Relaxed structures from a DFT study of a free-standing (001) film of 4 cation layers cut from polar orthorhombic (Pca21) ZrO2; polar axis c, bare, faces named by its polarization as cut

They can include metastable forms, forms that only their symmetry keeps from distorting, and reference structures, such as a clean host or a free molecule. Many lattices were held, and may come from another functional. Learned potentials proposed many of the starting structures, and made any amorphous part.

A film (16 O and 8 Zr atoms), relaxed in r2SCAN+rVV10:
24
Lattice="5.0622 0 0 0 5.2732 0 0 0 24" pbc="T T F"
O 4.549 3.754 6.991
O 2.223 1.061 7.248
Zr 0.708 5.036 7.897
Zr 3.392 2.446 8.087
O 1.965 3.746 8.681
O 4.933 1.318 9.001
O 4.644 4.034 9.604
O 2.592 1.62 9.989
Zr 1.029 2.869 10.509
Zr 3.812 0.245 10.818
O 2.265 4.239 11.334
O 0.273 1.35 11.752
O 4.967 3.925 12.247
O 2.976 1.037 12.666
Zr 1.429 5.03 13.181
Zr 4.212 2.406 13.491
O 2.65 3.656 14.01
O 0.597 1.241 14.395
O 0.308 3.957 14.999
O 3.276 1.529 15.319
Zr 1.85 2.83 15.913
Zr 4.534 0.24 16.102
O 3.019 4.215 16.752
O 0.692 1.522 17.009

A film (16 O and 8 Zr atoms), relaxed in r2SCAN+rVV10:
24
Lattice="5.0622 0 0 0 5.2732 0 0 0 23.9" pbc="T T F"
O 2.837 1.641 7.02
O 0.306 4.277 7.02
Zr 1.628 0.353 7.902
Zr 4.159 2.99 7.902
O 0.189 1.495 8.764
O 2.719 4.131 8.765
O 2.516 1.214 9.736
O 5.047 3.851 9.736
Zr 1.048 2.337 10.643
Zr 3.579 4.974 10.643
O 4.907 0.998 11.561
O 2.377 3.633 11.562
O 2.383 0.99 12.33
O 4.915 3.628 12.33
Zr 3.599 2.319 13.245
Zr 1.069 4.956 13.247
O 0.02 1.217 14.149
O 2.552 3.853 14.15
O 2.774 1.52 15.143
O 0.243 4.157 15.144
Zr 4.227 0.394 16.001
Zr 1.696 3.03 16.001
O 0.374 1.68 16.88
O 2.905 4.316 16.88

A film (16 O and 8 Zr atoms), relaxed in r2SCAN+rVV10:
24
Lattice="5.0622 0 0 0 5.2732 0 0 0 24.1" pbc="T T F"
O 3.239 3.699 6.989
O 0.453 0.99 7.347
Zr 2.033 4.991 7.911
Zr 4.37 2.424 8.141
O 0.806 3.665 8.658
O 2.801 1.302 9.067
O 3.174 4.022 9.573
O 0.049 1.681 10.109
Zr 1.724 2.83 10.503
Zr 3.948 0.212 10.867
O 0.523 4.301 11.252
O 2.38 1.298 11.833
O 2.848 3.849 12.155
O 4.698 0.895 12.795
Zr 1.32 4.998 13.109
Zr 3.529 2.393 13.562
O 0.119 3.551 13.866
O 1.893 1.287 14.487
O 2.529 3.982 14.772
O 4.223 1.718 15.534
Zr 0.858 2.917 15.783
Zr 2.682 0.389 16.163
O 0.89 4.655 16.667
O 1.913 1.876 17.111

A film (16 O and 8 Zr atoms), relaxed in r2SCAN+rVV10:
24
Lattice="5.0622 0 0 0 5.2732 0 0 0 23.5" pbc="T T F"
O 4.692 1.387 7.016
O 0.381 4.024 7.016
Zr 0.931 0.353 8.055
Zr 4.142 2.989 8.055
O 2.484 1.657 8.861
O 2.589 4.294 8.861
O 0.027 1.801 9.513
O 5.046 4.438 9.514
Zr 3.551 0.433 10.324
Zr 1.521 3.07 10.323
O 2.962 2.168 11.389
O 2.111 4.804 11.39
O 4.642 0.4 12.112
O 0.43 3.037 12.111
Zr 4.053 2.134 13.177
Zr 1.02 4.77 13.178
O 2.515 0.767 13.988
O 2.558 3.403 13.987
O 0.059 0.911 14.639
O 5.014 3.547 14.639
Zr 1.611 2.216 15.446
Zr 3.462 4.853 15.446
O 2.914 1.183 16.484
O 2.16 3.82 16.484
